Relaxed structures from a DFT study of Al(CH3)F adsorbed on Al/Rh-terminated RhAl(110)

They can include metastable forms and reference structures, such as a clean host or a free molecule. Learned potentials proposed many of the starting structures, and made any amorphous part.

A slab (Al33CFH3Rh32), relaxed in rev-vdW-DF2 with the first 32 atoms held:
70
Lattice="10.3569 0 0 -3.4523 9.7646 0 0 0 25" pbc="T T F"
Rh 0.863 1.221 6
Al 3.452 1.221 6
Rh 6.042 1.221 6
Al 8.631 1.221 6
Al 0 3.662 6
Rh 2.589 3.662 6
Al 5.178 3.662 6
Rh 7.768 3.662 6
Rh -0.863 6.103 6
Al 1.726 6.103 6
Rh 4.315 6.103 6
Al 6.905 6.103 6
Al -1.726 8.544 6
Rh 0.863 8.544 6
Al 3.452 8.544 6
Rh 6.042 8.544 6
Al 0 0 8.114
Rh 2.589 0 8.114
Al 5.178 0 8.114
Rh 7.768 0 8.114
Rh -0.863 2.441 8.114
Al 1.726 2.441 8.114
Rh 4.315 2.441 8.114
Al 6.905 2.441 8.114
Al -1.726 4.882 8.114
Rh 0.863 4.882 8.114
Al 3.452 4.882 8.114
Rh 6.042 4.882 8.114
Rh -2.589 7.324 8.114
Al 0 7.324 8.114
Rh 2.589 7.324 8.114
Al 5.179 7.324 8.114
Rh 0.856 1.225 10.187
Al 3.448 1.224 10.242
Rh 6.045 1.221 10.18
Al 8.635 1.223 10.244
Rh 2.583 3.667 10.187
Al 5.175 3.66 10.234
Rh 7.775 3.655 10.182
Rh -0.854 6.098 10.182
Al 1.725 6.098 10.244
Rh 4.315 6.111 10.204
Al 6.905 6.102 10.245
Al -1.726 8.548 10.234
Rh 0.864 8.541 10.18
Rh 6.034 8.542 10.204
Al 0 3.662 10.254
Al 3.457 8.541 10.264
Rh 2.575 0.005 12.24
Rh 4.307 2.453 12.24
Rh 6.051 4.85 12.229
Rh -2.556 7.325 12.229
Rh 9.483 2.43 12.26
Rh 0.87 4.896 12.26
Rh 2.596 7.352 12.296
Rh 4.291 9.749 12.296
Al 5.146 0.023 12.393
Al 1.724 2.443 12.431
Al -1.724 4.881 12.41
Al 6.897 2.406 12.467
Al 3.454 4.909 12.455
Al 0.031 7.343 12.467
Al 6.88 9.754 12.455
Al 5.263 7.264 12.63
Al 3.544 8.48 14.384
F 5.036 7.424 14.527
H 2.022 9.592 16.128
C 2.902 8.934 16.169
H 2.622 8.024 16.724
H 3.688 9.45 16.744

A slab (Al33CFH3Rh32), relaxed in rev-vdW-DF2 with the first 32 atoms held:
70
Lattice="10.3569 0 0 -3.4523 9.7646 0 0 0 25" pbc="T T F"
Rh 0.863 1.221 6
Al 3.452 1.221 6
Rh 6.042 1.221 6
Al 8.631 1.221 6
Al 0 3.662 6
Rh 2.589 3.662 6
Al 5.178 3.662 6
Rh 7.768 3.662 6
Rh -0.863 6.103 6
Al 1.726 6.103 6
Rh 4.315 6.103 6
Al 6.905 6.103 6
Al -1.726 8.544 6
Rh 0.863 8.544 6
Al 3.452 8.544 6
Rh 6.042 8.544 6
Al 0 0 8.114
Rh 2.589 0 8.114
Al 5.178 0 8.114
Rh 7.768 0 8.114
Rh -0.863 2.441 8.114
Al 1.726 2.441 8.114
Rh 4.315 2.441 8.114
Al 6.905 2.441 8.114
Al -1.726 4.882 8.114
Rh 0.863 4.882 8.114
Al 3.452 4.882 8.114
Rh 6.042 4.882 8.114
Rh -2.589 7.324 8.114
Al 0 7.324 8.114
Rh 2.589 7.324 8.114
Al 5.179 7.324 8.114
Rh 0.87 1.214 10.182
Rh 6.035 1.226 10.187
Al 8.627 1.219 10.234
Al 0.001 3.661 10.245
Rh 2.598 3.657 10.182
Al 5.178 3.658 10.244
Rh 7.767 3.67 10.204
Rh -0.871 6.101 10.204
Al 1.726 6.107 10.234
Rh 4.316 6.1 10.18
Al -1.722 8.546 10.244
Rh 0.856 8.548 10.187
Al 3.448 8.547 10.242
Rh 6.045 8.544 10.18
Al 3.452 1.221 10.254
Al 6.909 6.1 10.264
Rh 7.759 0.012 12.24
Rh 9.503 2.409 12.229
Rh 0.897 4.884 12.229
Rh 2.576 7.328 12.24
Rh 4.322 2.455 12.26
Rh 6.049 4.911 12.297
Rh 7.744 7.308 12.296
Rh -0.874 9.754 12.26
Al 5.176 0.002 12.431
Al 1.728 2.44 12.41
Al 5.146 7.347 12.393
Al 6.906 2.468 12.455
Al 3.483 4.901 12.467
Al -0.024 7.313 12.455
Al 6.897 9.73 12.467
Al -1.642 4.823 12.63
Al 6.997 6.041 14.384
F 8.488 4.984 14.528
H 5.458 7.138 16.121
C 6.356 6.504 16.167
H 6.104 5.597 16.739
H 7.131 7.052 16.727

A slab (Al33CFH3Rh32), relaxed in rev-vdW-DF2 with the first 32 atoms held:
70
Lattice="10.3569 0 0 -3.4523 9.7646 0 0 0 25" pbc="T T F"
Rh 0.863 1.221 6
Al 3.452 1.221 6
Rh 6.042 1.221 6
Al 8.631 1.221 6
Al 0 3.662 6
Rh 2.589 3.662 6
Al 5.178 3.662 6
Rh 7.768 3.662 6
Rh -0.863 6.103 6
Al 1.726 6.103 6
Rh 4.315 6.103 6
Al 6.905 6.103 6
Al -1.726 8.544 6
Rh 0.863 8.544 6
Al 3.452 8.544 6
Rh 6.042 8.544 6
Al 0 0 8.114
Rh 2.589 0 8.114
Al 5.178 0 8.114
Rh 7.768 0 8.114
Rh -0.863 2.441 8.114
Al 1.726 2.441 8.114
Rh 4.315 2.441 8.114
Al 6.905 2.441 8.114
Al -1.726 4.882 8.114
Rh 0.863 4.882 8.114
Al 3.452 4.882 8.114
Rh 6.042 4.882 8.114
Rh -2.589 7.324 8.114
Al 0 7.324 8.114
Rh 2.589 7.324 8.114
Al 5.179 7.324 8.114
Rh 0.897 1.197 10.215
Rh 6.032 1.226 10.179
Al 8.626 1.223 10.242
Al -0.002 3.666 10.241
Rh 2.597 3.655 10.179
Rh 7.766 3.662 10.185
Rh -0.876 6.109 10.187
Al 1.73 6.099 10.242
Rh 4.317 6.101 10.185
Al 6.895 6.09 10.24
Al 3.456 8.544 10.241
Rh 6.05 8.534 10.186
Rh 0.83 8.568 10.215
Al 3.456 1.225 10.27
Al 5.184 3.67 10.251
Al -1.722 8.551 10.281
Rh 7.752 0.006 12.243
Rh -0.865 2.456 12.242
Rh 0.873 4.87 12.243
Rh 2.605 7.326 12.243
Rh 4.324 2.453 12.254
Rh 6.056 4.902 12.261
Rh -2.574 7.347 12.309
Al 10.284 0.02 12.37
Al 1.709 2.469 12.392
Al 6.918 2.454 12.438
Al 3.46 4.898 12.44
Al 0.045 7.263 12.37
Al 1.757 9.757 12.396
Rh 2.598 0.013 12.475
Al -1.719 4.898 12.485
Al 5.191 7.335 12.485
Al -1.837 8.369 14.338
H 3.389 1.21 14.608
C 2.788 0.317 14.82
H 1.946 0.675 15.441
H -0.018 9.436 15.441
F -2.161 7.895 15.903

A slab (Al33CFH3Rh32), relaxed in rev-vdW-DF2 with the first 32 atoms held:
70
Lattice="10.3569 0 0 -3.4523 9.7646 0 0 0 25" pbc="T T F"
Rh 0.863 1.221 6
Al 3.452 1.221 6
Rh 6.042 1.221 6
Al 8.631 1.221 6
Al 0 3.662 6
Rh 2.589 3.662 6
Al 5.178 3.662 6
Rh 7.768 3.662 6
Rh -0.863 6.103 6
Al 1.726 6.103 6
Rh 4.315 6.103 6
Al 6.905 6.103 6
Al -1.726 8.544 6
Rh 0.863 8.544 6
Al 3.452 8.544 6
Rh 6.042 8.544 6
Al 0 0 8.114
Rh 2.589 0 8.114
Al 5.178 0 8.114
Rh 7.768 0 8.114
Rh -0.863 2.441 8.114
Al 1.726 2.441 8.114
Rh 4.315 2.441 8.114
Al 6.905 2.441 8.114
Al -1.726 4.882 8.114
Rh 0.863 4.882 8.114
Al 3.452 4.882 8.114
Rh 6.042 4.882 8.114
Rh -2.589 7.324 8.114
Al 0 7.324 8.114
Rh 2.589 7.324 8.114
Al 5.179 7.324 8.114
Rh 0.871 1.214 10.182
Rh 6.035 1.226 10.187
Al 8.627 1.219 10.234
Al 0.001 3.661 10.245
Rh 2.598 3.657 10.182
Al 5.178 3.657 10.244
Rh 7.767 3.67 10.204
Rh -0.871 6.101 10.204
Al 1.726 6.107 10.234
Rh 4.316 6.1 10.18
Al -1.722 8.546 10.244
Rh 0.856 8.548 10.187
Al 3.448 8.547 10.242
Rh 6.045 8.544 10.18
Al 3.452 1.221 10.254
Al 6.909 6.1 10.264
Rh 7.759 0.011 12.24
Rh 9.503 2.409 12.229
Rh 0.896 4.884 12.229
Rh 2.575 7.328 12.24
Rh 4.322 2.455 12.26
Rh 6.049 4.911 12.296
Rh 7.743 7.307 12.296
Rh -0.874 9.754 12.26
Al 5.176 0.002 12.431
Al 1.728 2.44 12.41
Al 5.146 7.346 12.393
Al 6.906 2.468 12.455
Al 3.483 4.901 12.467
Al -0.024 7.313 12.455
Al 6.897 9.729 12.467
Al -1.642 4.822 12.631
Al 6.996 6.04 14.384
F 8.487 4.983 14.528
H 5.461 7.139 16.125
C 6.348 6.489 16.168
H 6.075 5.577 16.721
H 7.126 7.013 16.745
